Relaxed point defects in SbCd2Na3O6 (C2/m)

Each is one defect in a periodic cell, named by the atoms that it adds and removes. Nearby atoms may have rearranged, and its site needn't be the most stable one. Unless it was free, the lattice is the bulk crystal's, which may come from another functional.

One Na vacancy (Cd24Na35O72Sb12, charge -1), relaxed in r2SCAN:
143
Lattice="4.7151 -4.9054 10.7516 10.4507 -4.9054 -5.4834 7.6044 9.8108 -5.4595" pbc="T T T"
O 16.404 4.914 -9.791
Na 14.257 1.661 -8.216
Na 17.098 3.262 -8.241
Na 14.266 4.922 -8.223
O 12.479 -1.443 -6.696
O 14.967 -0.001 -6.675
O 12.479 1.445 -6.694
O 15.318 3.477 -6.707
O 12.103 4.91 -6.625
Sb 10.448 -4.894 -5.481
Sb 13.311 0 -5.537
Cd 16.15 1.638 -5.538
Cd 13.294 3.266 -5.509
Sb 10.45 4.893 -5.474
Cd 10.445 8.172 -5.476
Cd 10.435 -1.607 -5.429
Cd 10.435 1.607 -5.428
O 8.389 -1.477 -4.358
O 14.136 -1.433 -4.35
O 11.689 -0.001 -4.401
O 17.341 0.003 -4.409
O 14.138 1.435 -4.352
O 19.815 1.434 -4.389
O 8.39 1.475 -4.357
O 16.968 3.473 -4.37
O 14.491 4.903 -4.388
O 11.276 -3.461 -4.31
O 11.28 3.459 -4.305
O 8.799 4.898 -4.325
O 11.275 6.335 -4.306
O 8.426 8.379 -4.288
Na 18.031 1.66 -2.851
Na 12.33 -4.895 -2.794
Na 15.176 -3.238 -2.82
Na 9.497 -3.135 -2.781
Na 12.278 -1.598 -2.808
Na 15.174 -0.003 -2.826
Na 12.279 1.592 -2.812
Na 9.496 3.141 -2.773
Na 15.18 3.247 -2.833
Na 6.659 4.896 -2.76
Na 12.331 4.891 -2.793
Na 9.495 6.551 -2.773
Na 6.711 -1.592 -2.743
Na 6.718 1.597 -2.744
O 13.411 -3.473 -1.285
O 16.249 -1.439 -1.313
O 18.723 -0.005 -1.301
O 16.247 1.433 -1.316
O 13.413 3.474 -1.283
O 10.191 -4.898 -1.229
O 7.71 -3.458 -1.249
O 10.599 -1.475 -1.199
O 4.852 -1.433 -1.201
O 7.301 0.001 -1.152
O 13.047 -0.001 -1.238
O 4.854 1.434 -1.204
O 10.601 1.478 -1.197
O 7.714 3.462 -1.244
O 10.191 4.899 -1.223
O 7.717 6.338 -1.242
Cd 19.927 -1.629 -0.166
Cd 19.912 1.63 -0.193
Cd 11.381 -6.539 -0.099
Sb 8.54 -4.893 -0.08
Sb 14.235 -4.907 -0.119
Cd 11.394 -3.276 -0.07
Cd 17.076 -3.27 -0.143
Cd 8.554 -1.606 -0.125
Cd 14.227 -1.637 -0.112
Sb 11.384 0 -0.088
Sb 17.073 -0.002 -0.144
Cd 8.556 1.607 -0.125
Cd 14.23 1.637 -0.115
Cd 11.398 3.276 -0.069
Sb 8.543 4.895 -0.073
Cd 11.384 6.536 -0.097
Cd 5.696 -3.263 -0.046
Sb 5.679 0.002 -0.016
Cd 2.836 1.645 -0.023
Cd 5.703 3.261 -0.049
O 15.058 -6.347 1.048
O 12.583 -4.913 1.031
O 17.908 -1.436 1.025
O 15.429 -0.003 1.012
O 17.897 1.433 1.021
O 12.587 4.912 1.038
O 9.355 -3.463 1.094
O 15.06 -3.474 1.053
O 6.51 -1.443 1.141
O 12.232 -1.429 1.098
O 4.022 0.003 1.121
O 9.733 0.002 1.071
O 6.511 1.445 1.142
O 12.234 1.43 1.099
O 9.361 3.464 1.101
O 15.063 3.474 1.053
Na 13.275 -6.562 2.588
Na 10.417 -4.906 2.604
Na 16.106 -4.91 2.578
Na 7.579 -3.24 2.625
Na 13.274 -3.249 2.594
Na 10.43 -1.656 2.603
Na 16.127 -1.664 2.572
Na 7.599 0.007 2.62
Na 13.287 0.001 2.592
Na 10.431 1.656 2.609
Na 16.128 1.659 2.57
Na 7.582 3.242 2.622
Na 13.279 3.247 2.587
Na 10.431 4.906 2.611
Na 4.732 -1.66 2.662
O 14.346 -8.369 4.096
O 11.471 -6.335 4.096
O 13.973 -4.907 4.125
O 11.472 -3.476 4.097
O 8.644 -1.43 4.144
O 14.35 -1.442 4.103
O 8.647 1.443 4.149
O 14.341 1.432 4.108
O 11.495 3.472 4.127
O 8.276 -4.901 4.185
O 5.798 -3.467 4.172
O 2.953 -1.438 4.195
O 5.434 -0.002 4.214
O 11.121 0.008 4.166
Cd 9.474 -6.541 5.312
Sb 6.633 -4.902 5.34
Sb 12.321 -4.905 5.283
Cd 9.478 -3.268 5.309
Cd 6.629 -1.633 5.341
Cd 12.311 -1.629 5.267
Sb 9.47 0.003 5.316
Cd 12.324 1.634 5.297
O 10.659 -4.905 6.434
O 7.456 -3.466 6.51
O 10.294 -1.431 6.482
O 7.821 0.004 6.468
O 10.301 1.439 6.486
Na 8.532 -4.902 8.023
Na 8.53 -1.666 8.017
Na 5.674 -3.242 8.059
O 6.365 -4.909 9.606
